Relaxed structures from a DFT study of these cases:
- interstitial Pt in NiSi2 (Fm-3m)
- Pt on Ni's site in NiSi2 (Fm-3m)
- Pt on Si's site in NiSi2 (Fm-3m)

They can include metastable forms and reference structures, such as a clean host or a free molecule. Learned potentials proposed many of the starting structures, and made any amorphous part.

A periodic cell (Ni64PtSi128), relaxed in r2SCAN:
193
Lattice="0 10.7726 10.7726 10.7726 0 10.7726 10.7726 10.7726 0" pbc="T T T"
Si 1.244 1.244 1.244
Si 4.142 4.142 1.244
Si 6.746 6.746 1.343
Si 9.413 9.413 1.343
Pt 2.693 2.693 2.693
Ni 8.073 5.392 2.693
Ni 5.392 8.073 2.693
Ni 10.767 8.086 2.693
Ni 8.086 10.767 2.693
Si 6.746 6.746 4.044
Si 9.426 6.733 4.042
Si 6.733 9.426 4.042
Si 9.413 9.413 4.044
Si 4.142 1.244 4.142
Si 1.244 4.142 4.142
Si 4.142 4.142 4.142
Si 6.743 4.051 4.051
Si 4.051 6.743 4.051
Si 12.108 9.416 4.051
Si 12.017 12.017 4.142
Si 9.416 12.108 4.051
Ni 8.073 2.693 5.392
Ni 5.439 5.439 5.439
Ni 10.772 5.387 5.387
Ni 2.693 8.073 5.392
Ni 8.079 8.079 5.391
Ni 13.466 8.086 5.392
Ni 10.72 10.72 5.439
Ni 5.387 10.772 5.387
Ni 8.086 13.466 5.392
Ni 13.466 13.466 5.438
Si 6.746 1.343 6.746
Si 6.746 4.044 6.746
Si 9.426 4.042 6.733
Si 4.051 4.051 6.743
Si 1.343 6.746 6.746
Si 4.044 6.746 6.746
Si 9.427 6.732 6.732
Si 12.117 6.733 6.733
Si 4.042 9.426 6.733
Si 6.732 9.427 6.732
Si 12.115 9.413 6.746
Si 14.816 9.413 6.746
Si 6.733 12.117 6.733
Si 9.413 12.115 6.746
Si 12.108 12.108 6.743
Si 14.824 12.108 6.743
Si 9.413 14.816 6.746
Si 12.108 14.824 6.743
Si 6.754 6.754 6.754
Si 9.405 9.405 6.754
Ni 5.392 2.693 8.073
Ni 10.767 2.693 8.086
Ni 2.693 5.392 8.073
Ni 8.079 5.391 8.079
Ni 13.466 5.392 8.086
Ni 5.391 8.079 8.079
Ni 10.768 8.079 8.079
Ni 2.693 10.767 8.086
Ni 8.079 10.768 8.079
Ni 13.466 10.767 8.073
Ni 5.392 13.466 8.086
Ni 10.767 13.466 8.073
Si 9.413 1.343 9.413
Si 6.733 4.042 9.426
Si 9.413 4.044 9.413
Si 12.108 4.051 9.416
Si 4.042 6.733 9.426
Si 6.732 6.732 9.427
Si 12.115 6.746 9.413
Si 14.816 6.746 9.413
Si 9.405 6.754 9.405
Si 1.343 9.413 9.413
Si 4.044 9.413 9.413
Si 6.754 9.405 9.405
Si 9.427 9.427 9.427
Si 12.117 9.426 9.426
Si 14.815 9.426 9.426
Si 17.504 9.427 9.427
Si 4.051 12.108 9.416
Si 6.746 12.115 9.413
Si 9.426 12.117 9.426
Si 12.12 12.12 9.426
Si 14.812 12.12 9.426
Si 17.506 12.117 9.426
Si 6.746 14.816 9.413
Si 9.426 14.815 9.426
Si 12.12 14.812 9.426
Si 14.812 14.812 9.426
Si 9.427 17.504 9.427
Si 12.117 17.506 9.426
Ni 10.72 5.439 10.72
Ni 5.439 10.72 10.72
Ni 8.086 2.693 10.767
Ni 5.387 5.387 10.772
Ni 2.693 8.086 10.767
Ni 8.079 8.079 10.768
Ni 13.466 8.073 10.767
Ni 10.772 10.772 10.772
Ni 16.159 10.772 10.772
Ni 8.073 13.466 10.767
Ni 13.466 13.466 10.772
Ni 10.772 16.159 10.772
Si 12.017 4.142 12.017
Si 4.142 12.017 12.017
Si 9.416 4.051 12.108
Si 6.733 6.733 12.117
Si 9.413 6.746 12.115
Si 12.108 6.743 12.108
Si 14.824 6.743 12.108
Si 4.051 9.416 12.108
Si 6.746 9.413 12.115
Si 9.426 9.426 12.117
Si 12.12 9.426 12.12
Si 14.812 9.426 12.12
Si 17.506 9.426 12.117
Si 6.743 12.108 12.108
Si 9.426 12.12 12.12
Si 12.121 12.121 12.121
Si 14.81 12.121 12.121
Si 17.506 12.12 12.12
Si 20.189 12.108 12.108
Si 6.743 14.824 12.108
Si 9.426 14.812 12.12
Si 12.121 14.81 12.121
Si 14.81 14.81 12.121
Si 17.506 14.812 12.12
Si 9.426 17.506 12.117
Si 12.12 17.506 12.12
Si 14.812 17.506 12.12
Si 12.108 20.189 12.108
Ni 8.086 5.392 13.466
Ni 13.466 5.438 13.466
Ni 5.392 8.086 13.466
Ni 10.767 8.073 13.466
Ni 8.073 10.767 13.466
Ni 13.466 10.772 13.466
Ni 5.438 13.466 13.466
Ni 10.772 13.466 13.466
Ni 16.159 13.466 13.466
Ni 21.494 13.466 13.466
Ni 13.466 16.159 13.466
Ni 13.466 21.494 13.466
Si 9.413 6.746 14.816
Si 12.108 6.743 14.824
Si 6.746 9.413 14.816
Si 9.426 9.426 14.815
Si 12.12 9.426 14.812
Si 14.812 9.426 14.812
Si 6.743 12.108 14.824
Si 9.426 12.12 14.812
Si 12.121 12.121 14.81
Si 14.81 12.121 14.81
Si 17.506 12.12 14.812
Si 9.426 14.812 14.812
Si 12.121 14.81 14.81
Si 14.81 14.81 14.81
Si 17.506 14.812 14.812
Si 20.189 14.824 14.824
Si 12.12 17.506 14.812
Si 14.812 17.506 14.812
Si 17.506 17.506 14.815
Si 14.824 20.189 14.824
Ni 10.772 10.772 16.159
Ni 13.466 13.466 16.159
Ni 16.159 16.159 16.159
Ni 21.493 16.212 16.212
Ni 18.852 18.852 16.164
Ni 16.212 21.493 16.212
Si 9.427 9.427 17.504
Si 12.117 9.426 17.506
Si 9.426 12.117 17.506
Si 12.12 12.12 17.506
Si 14.812 12.12 17.506
Si 12.12 14.812 17.506
Si 14.812 14.812 17.506
Si 17.506 14.815 17.506
Si 14.815 17.506 17.506
Si 17.504 17.504 17.504
Si 20.177 17.527 17.527
Si 17.527 20.177 17.527
Ni 18.852 16.164 18.852
Ni 16.164 18.852 18.852
Ni 21.54 18.852 18.852
Ni 18.852 21.54 18.852
Si 12.108 12.108 20.189
Si 14.824 14.824 20.189
Si 17.527 17.527 20.177
Si 20.177 20.177 20.177
Ni 13.466 13.466 21.494
Ni 16.212 16.212 21.493
Ni 18.852 18.852 21.54
Ni 21.493 21.493 21.493

A periodic cell (Ni63PtSi128), relaxed in r2SCAN:
192
Lattice="0 10.7726 10.7726 10.7726 0 10.7726 10.7726 10.7726 0" pbc="T T T"
Pt 0 0 0
Ni 2.719 2.719 0
Ni 5.386 5.386 0
Ni 8.054 8.054 0
Si 1.417 1.417 1.417
Si 4.051 4.051 1.35
Si 6.722 6.722 1.35
Si 9.356 9.356 1.417
Ni 2.719 0 2.719
Ni 0 2.719 2.719
Ni 5.387 2.695 2.695
Ni 2.695 5.387 2.695
Ni 8.078 5.385 2.695
Ni 5.385 8.078 2.695
Ni 10.773 8.054 2.719
Ni 8.054 10.773 2.719
Si 4.04 4.04 4.04
Si 6.732 4.04 4.04
Si 4.04 6.732 4.04
Si 6.732 6.732 4.04
Si 9.424 9.424 4.047
Si 12.122 9.424 4.047
Si 9.424 12.122 4.047
Si 12.122 12.122 4.047
Si 4.051 1.35 4.051
Si 1.35 4.051 4.051
Si 9.422 6.722 4.051
Si 6.722 9.422 4.051
Ni 5.386 0 5.386
Ni 2.695 2.695 5.387
Ni 8.078 2.695 5.385
Ni 0 5.386 5.386
Ni 5.386 5.386 5.386
Ni 10.773 5.386 5.386
Ni 2.695 8.078 5.385
Ni 8.078 8.078 5.387
Ni 5.386 10.773 5.386
Ni 10.773 10.773 5.38
Si 6.722 1.35 6.722
Si 4.04 4.04 6.732
Si 6.732 4.04 6.732
Si 9.422 4.051 6.722
Si 1.35 6.722 6.722
Si 4.04 6.732 6.732
Si 6.732 6.732 6.732
Si 9.426 6.732 6.732
Si 12.119 6.732 6.732
Si 4.051 9.422 6.722
Si 6.732 9.426 6.732
Si 9.426 9.426 6.735
Si 12.119 9.426 6.735
Si 14.813 9.426 6.732
Si 6.732 12.119 6.732
Si 9.426 12.119 6.735
Si 12.119 12.119 6.735
Si 14.813 12.119 6.732
Si 9.426 14.813 6.732
Si 12.119 14.813 6.732
Ni 8.054 0 8.054
Ni 5.385 2.695 8.078
Ni 10.773 2.719 8.054
Ni 2.695 5.385 8.078
Ni 8.078 5.387 8.078
Ni 0 8.054 8.054
Ni 5.387 8.078 8.078
Ni 10.773 8.078 8.078
Ni 2.719 10.773 8.054
Ni 8.078 10.773 8.078
Ni 13.467 10.773 8.078
Ni 10.773 13.467 8.078
Si 9.356 1.417 9.356
Si 9.424 4.047 9.424
Si 12.122 4.047 9.424
Si 6.722 4.051 9.422
Si 4.051 6.722 9.422
Si 6.732 6.732 9.426
Si 9.426 6.735 9.426
Si 12.119 6.735 9.426
Si 14.813 6.732 9.426
Si 1.417 9.356 9.356
Si 4.047 9.424 9.424
Si 6.735 9.426 9.426
Si 9.426 9.426 9.426
Si 12.119 9.426 9.426
Si 14.811 9.426 9.426
Si 17.498 9.424 9.424
Si 4.047 12.122 9.424
Si 6.735 12.119 9.426
Si 9.426 12.119 9.426
Si 12.119 12.119 9.426
Si 14.811 12.119 9.426
Si 17.498 12.122 9.424
Si 6.732 14.813 9.426
Si 9.426 14.811 9.426
Si 12.119 14.811 9.426
Si 14.813 14.813 9.426
Si 9.424 17.498 9.424
Si 12.122 17.498 9.424
Ni 8.054 2.719 10.773
Ni 5.386 5.386 10.773
Ni 10.773 5.38 10.773
Ni 2.719 8.054 10.773
Ni 8.078 8.078 10.773
Ni 13.467 8.078 10.773
Ni 5.38 10.773 10.773
Ni 10.773 10.773 10.773
Ni 16.165 10.773 10.773
Ni 8.078 13.467 10.773
Ni 13.467 13.467 10.773
Ni 10.773 16.165 10.773
Si 9.424 4.047 12.122
Si 12.122 4.047 12.122
Si 6.732 6.732 12.119
Si 9.426 6.735 12.119
Si 12.119 6.735 12.119
Si 14.813 6.732 12.119
Si 4.047 9.424 12.122
Si 6.735 9.426 12.119
Si 9.426 9.426 12.119
Si 12.119 9.426 12.119
Si 14.811 9.426 12.119
Si 17.498 9.424 12.122
Si 4.047 12.122 12.122
Si 6.735 12.119 12.119
Si 9.426 12.119 12.119
Si 12.119 12.119 12.119
Si 14.811 12.119 12.119
Si 17.498 12.122 12.122
Si 6.732 14.813 12.119
Si 9.426 14.811 12.119
Si 12.119 14.811 12.119
Si 14.813 14.813 12.119
Si 17.494 14.824 12.123
Si 9.424 17.498 12.122
Si 12.122 17.498 12.122
Si 14.824 17.494 12.123
Si 20.128 12.19 12.19
Si 12.19 20.128 12.19
Ni 10.773 8.078 13.467
Ni 8.078 10.773 13.467
Ni 13.467 10.773 13.467
Ni 10.773 13.467 13.467
Ni 16.158 13.468 13.468
Ni 13.468 16.158 13.468
Ni 18.85 16.16 13.468
Ni 16.16 18.85 13.468
Si 9.426 6.732 14.813
Si 12.119 6.732 14.813
Si 6.732 9.426 14.813
Si 9.426 9.426 14.811
Si 12.119 9.426 14.811
Si 14.813 9.426 14.813
Si 6.732 12.119 14.813
Si 9.426 12.119 14.811
Si 12.119 12.119 14.811
Si 14.813 12.119 14.813
Si 17.494 12.123 14.824
Si 9.426 14.813 14.813
Si 12.119 14.813 14.813
Si 14.813 14.813 14.813
Si 17.505 14.813 14.813
Si 20.195 14.824 14.824
Si 12.123 17.494 14.824
Si 14.813 17.505 14.813
Si 17.505 17.505 14.813
Si 14.824 20.195 14.824
Ni 10.773 10.773 16.165
Ni 13.468 13.468 16.158
Ni 18.85 13.468 16.16
Ni 16.159 16.159 16.159
Ni 13.468 18.85 16.16
Ni 18.85 18.85 16.158
Si 9.424 9.424 17.498
Si 12.122 9.424 17.498
Si 9.424 12.122 17.498
Si 12.122 12.122 17.498
Si 14.824 12.123 17.494
Si 12.123 14.824 17.494
Si 14.813 14.813 17.505
Si 17.505 14.813 17.505
Si 14.813 17.505 17.505
Si 17.505 17.505 17.505
Si 20.195 17.494 17.494
Si 17.494 20.195 17.494
Ni 16.16 13.468 18.85
Ni 13.468 16.16 18.85
Ni 18.85 16.158 18.85
Ni 16.158 18.85 18.85
Si 12.19 12.19 20.128
Si 20.128 20.128 20.128
Si 14.824 14.824 20.195
Si 17.494 17.494 20.195

A periodic cell (Ni64PtSi127), relaxed in r2SCAN:
192
Lattice="0 10.7726 10.7726 10.7726 0 10.7726 10.7726 10.7726 0" pbc="T T T"
Pt 1.347 1.347 1.347
Si 4.056 4.056 1.334
Si 9.41 9.41 1.334
Si 6.733 6.733 1.351
Ni 5.371 2.691 2.691
Ni 2.691 5.371 2.691
Ni 8.078 5.388 2.694
Ni 5.388 8.078 2.694
Ni 10.774 8.094 2.691
Ni 8.094 10.774 2.691
Si 12.119 12.119 3.916
Si 4.034 4.034 4.034
Si 6.727 4.037 4.037
Si 4.037 6.727 4.037
Si 6.733 6.733 4.041
Si 9.429 6.738 4.037
Si 6.738 9.429 4.037
Si 9.432 9.432 4.034
Si 4.056 1.334 4.056
Si 1.334 4.056 4.056
Si 12.132 9.41 4.056
Si 9.41 12.132 4.056
Ni 2.691 2.691 5.371
Ni 8.078 2.694 5.388
Ni 5.385 5.385 5.385
Ni 10.772 5.388 5.388
Ni 2.694 8.078 5.388
Ni 8.081 8.081 5.385
Ni 5.388 10.772 5.388
Ni 10.774 10.774 5.371
Si 6.733 1.351 6.733
Si 4.037 4.037 6.727
Si 6.733 4.041 6.733
Si 9.429 4.037 6.738
Si 1.351 6.733 6.733
Si 4.041 6.733 6.733
Si 6.733 6.733 6.733
Si 9.424 6.733 6.733
Si 12.115 6.733 6.733
Si 4.037 9.429 6.738
Si 6.733 9.424 6.733
Si 9.429 9.429 6.727
Si 12.118 9.426 6.722
Si 14.815 9.423 6.734
Si 6.733 12.115 6.733
Si 9.426 12.118 6.722
Si 12.119 12.119 6.699
Si 14.813 12.12 6.722
Si 9.423 14.815 6.734
Si 12.12 14.813 6.722
Ni 5.388 2.694 8.078
Ni 10.774 2.691 8.094
Ni 2.694 5.388 8.078
Ni 8.081 5.385 8.081
Ni 5.385 8.081 8.081
Ni 10.772 8.078 8.078
Ni 2.691 10.774 8.094
Ni 8.078 10.772 8.078
Ni 13.466 10.773 8.07
Ni 10.773 13.466 8.07
Si 9.41 1.334 9.41
Si 6.738 4.037 9.429
Si 9.432 4.034 9.432
Si 12.132 4.056 9.41
Si 4.037 6.738 9.429
Si 6.733 6.733 9.424
Si 9.429 6.727 9.429
Si 12.118 6.722 9.426
Si 14.815 6.734 9.423
Si 1.334 9.41 9.41
Si 4.034 9.432 9.432
Si 6.727 9.429 9.429
Si 9.424 9.424 9.424
Si 12.12 9.424 9.424
Si 14.81 9.428 9.428
Si 17.504 9.423 9.423
Si 4.056 12.132 9.41
Si 6.722 12.118 9.426
Si 9.424 12.12 9.424
Si 12.119 12.119 9.416
Si 14.814 12.118 9.424
Si 17.517 12.12 9.426
Si 6.734 14.815 9.423
Si 9.428 14.81 9.428
Si 12.118 14.814 9.424
Si 14.814 14.814 9.424
Si 9.423 17.504 9.423
Si 12.12 17.517 9.426
Ni 8.094 2.691 10.774
Ni 5.388 5.388 10.772
Ni 10.774 5.371 10.774
Ni 2.691 8.094 10.774
Ni 8.078 8.078 10.772
Ni 13.466 8.07 10.773
Ni 5.371 10.774 10.774
Ni 10.772 10.772 10.772
Ni 16.168 10.773 10.773
Ni 8.07 13.466 10.773
Ni 13.466 13.466 10.772
Ni 10.773 16.168 10.773
Si 12.119 3.916 12.119
Si 9.41 4.056 12.132
Si 6.733 6.733 12.115
Si 9.426 6.722 12.118
Si 12.119 6.699 12.119
Si 14.813 6.722 12.12
Si 4.056 9.41 12.132
Si 6.722 9.426 12.118
Si 9.424 9.424 12.12
Si 12.119 9.416 12.119
Si 14.814 9.424 12.118
Si 17.517 9.426 12.12
Si 3.916 12.119 12.119
Si 6.699 12.119 12.119
Si 9.416 12.119 12.119
Si 12.119 12.119 12.119
Si 14.823 12.119 12.119
Si 17.539 12.119 12.119
Si 20.323 12.119 12.119
Si 6.722 14.813 12.12
Si 9.424 14.814 12.118
Si 12.119 14.823 12.119
Si 14.814 14.814 12.12
Si 17.517 14.813 12.118
Si 9.426 17.517 12.12
Si 12.119 17.539 12.119
Si 14.813 17.517 12.118
Si 12.119 20.323 12.119
Ni 10.773 8.07 13.466
Ni 8.07 10.773 13.466
Ni 13.466 10.772 13.466
Ni 10.772 13.466 13.466
Ni 16.168 13.466 13.466
Ni 13.466 16.168 13.466
Ni 18.83 16.181 13.471
Ni 16.181 18.83 13.471
Ni 21.406 13.605 13.605
Ni 13.605 21.406 13.605
Si 9.423 6.734 14.815
Si 12.12 6.722 14.813
Si 6.734 9.423 14.815
Si 9.428 9.428 14.81
Si 12.118 9.424 14.814
Si 14.814 9.424 14.814
Si 6.722 12.12 14.813
Si 9.424 12.118 14.814
Si 12.119 12.119 14.823
Si 14.814 12.12 14.814
Si 17.517 12.118 14.813
Si 9.424 14.814 14.814
Si 12.12 14.814 14.814
Si 14.81 14.81 14.81
Si 17.504 14.815 14.815
Si 12.118 17.517 14.813
Si 14.815 17.504 14.815
Si 17.506 17.506 14.818
Si 20.141 14.87 14.87
Si 14.87 20.141 14.87
Ni 10.773 10.773 16.168
Ni 13.466 13.466 16.168
Ni 18.83 13.471 16.181
Ni 16.16 16.16 16.16
Ni 21.54 16.181 16.181
Ni 13.471 18.83 16.181
Ni 18.851 18.851 16.16
Ni 16.181 21.54 16.181
Si 9.423 9.423 17.504
Si 12.12 9.426 17.517
Si 9.426 12.12 17.517
Si 12.119 12.119 17.539
Si 14.813 12.118 17.517
Si 12.118 14.813 17.517
Si 14.815 14.815 17.504
Si 17.506 14.818 17.506
Si 14.818 17.506 17.506
Si 17.506 17.506 17.506
Si 20.193 17.506 17.506
Si 17.506 20.193 17.506
Ni 16.181 13.471 18.83
Ni 13.471 16.181 18.83
Ni 21.54 18.83 18.83
Ni 18.83 21.54 18.83
Ni 18.851 16.16 18.851
Ni 16.16 18.851 18.851
Si 14.87 14.87 20.141
Si 20.141 20.141 20.141
Si 17.506 17.506 20.193
Si 12.119 12.119 20.323
Ni 13.605 13.605 21.406
Ni 21.406 21.406 21.406
Ni 16.181 16.181 21.54
Ni 18.83 18.83 21.54
